Relaxed crystal structures

Au2AsP2 (C2/m), relaxed in r2SCAN:
{"group": "C2/m", "cell": {"a": 5.94, "b": 14.712, "c": 4.866, "beta": 109.23}, "sites": [["Au", "4e", 0.25, 0.25, 0], ["Au", "4h", 0, 0.1194, 0.5], ["As", "4i", 0.2952, 0, 0.0209], ["P", "8j", 0.175, 0.3729, 0.6723]]}

SrIr2P2 (P3221), relaxed in r2SCAN:
{"group": "P3_221", "cell": {"a": 6.729, "c": 7.109}, "sites": [["Sr", "3a", 0.3997, 0, "2/3"], ["Ir", "3a", 0.8707, 0, "2/3"], ["Ir", "3b", 0.4902, 0, "1/6"], ["P", "6c", 0.2161, 0.3393, 0.7088]]}

BaIr2P2 (P3221), relaxed in r2SCAN:
{"group": "P3_221", "cell": {"a": 6.851, "c": 7.23}, "sites": [["Ba", "3a", 0.4052, 0, "2/3"], ["Ir", "3a", 0.8788, 0, "2/3"], ["Ir", "3b", 0.4937, 0, "1/6"], ["P", "6c", 0.2091, 0.3388, 0.7079]]}

ThOs2P2 (P3221), relaxed in r2SCAN:
{"group": "P3_221", "cell": {"a": 6.607, "c": 7.154}, "sites": [["Th", "3a", 0.3974, 0, "2/3"], ["Os", "3a", 0.8582, 0, "2/3"], ["Os", "3b", 0.4775, 0, "1/6"], ["P", "6c", 0.2255, 0.3428, 0.705]]}

ThRu2P2 (P3221), relaxed in r2SCAN:
{"group": "P3_221", "cell": {"a": 6.585, "c": 7.116}, "sites": [["Th", "3a", 0.3986, 0, "2/3"], ["Ru", "3a", 0.86, 0, "2/3"], ["Ru", "3b", 0.4761, 0, "1/6"], ["P", "6c", 0.2261, 0.3421, 0.7056]]}

ThOs2P2 (Pnma), relaxed in r2SCAN:
{"group": "Pnma", "cell": {"a": 7.577, "b": 4.172, "c": 10.499}, "sites": [["Th", "4c", 0.2348, 0.25, 0.1682], ["Os", "4c", 0.111, 0.25, 0.4498], ["Os", "4c", 0.1285, 0.25, 0.8676], ["P", "4c", 0.4057, 0.25, 0.4674], ["P", "4c", 0.4688, 0.25, 0.8405]]}

RaIr2P2 (P3221), relaxed in r2SCAN:
{"group": "P3_221", "cell": {"a": 6.925, "c": 7.325}, "sites": [["Ra", "3a", 0.4078, 0, "2/3"], ["Ir", "3a", 0.8823, 0, "2/3"], ["Ir", "3b", 0.496, 0, "1/6"], ["P", "6c", 0.205, 0.3381, 0.7077]]}

BaIr2P2 (C2/c), relaxed in r2SCAN:
{"group": "C2/c", "cell": {"a": 10.55, "b": 6.793, "c": 7.548, "beta": 132.32}, "sites": [["Ba", "4e", 0, 0.1119, 0.25], ["Ir", "8f", 0.1166, 0.3945, 0.7124], ["P", "8f", 0.1832, 0.3563, 0.0819]]}

Th2P2Te (Pnma), relaxed in r2SCAN:
{"group": "Pnma", "cell": {"a": 11.713, "b": 4.074, "c": 11.292}, "sites": [["Th", "4c", 0.9973, 0.25, 0.3302], ["Th", "4c", 0.3242, 0.25, 0.4842], ["P", "4c", 0.0389, 0.25, 0.8645], ["P", "4c", 0.8698, 0.25, 0.5554], ["Te", "4c", 0.2328, 0.25, 0.1998]]}

ThRu2P2 (Pnma), relaxed in r2SCAN:
{"group": "Pnma", "cell": {"a": 7.553, "b": 4.154, "c": 10.477}, "sites": [["Th", "4c", 0.2343, 0.25, 0.1689], ["Ru", "4c", 0.1108, 0.25, 0.4506], ["Ru", "4c", 0.1317, 0.25, 0.8687], ["P", "4c", 0.4044, 0.25, 0.4696], ["P", "4c", 0.4695, 0.25, 0.8412]]}

ThOs2P2 (P4/nmm), relaxed in r2SCAN:
{"group": "P4/nmm", "origin": 2, "cell": {"a": 4.218, "c": 9.407}, "sites": [["Th", "2c", 0.25, 0.25, 0.2597], ["Os", "2a", 0.75, 0.25, 0], ["Os", "2c", 0.25, 0.25, 0.6176], ["P", "2b", 0.75, 0.25, 0.5], ["P", "2c", 0.25, 0.25, 0.8719]]}

ThOs2P2 (C2/c), relaxed in r2SCAN:
{"group": "C2/c", "cell": {"a": 9.89, "b": 6.919, "c": 6.932, "beta": 128.33}, "sites": [["Th", "4e", 0, 0.1195, 0.25], ["Os", "8f", 0.1081, 0.3682, 0.6835], ["P", "8f", 0.1925, 0.3684, 0.0883]]}
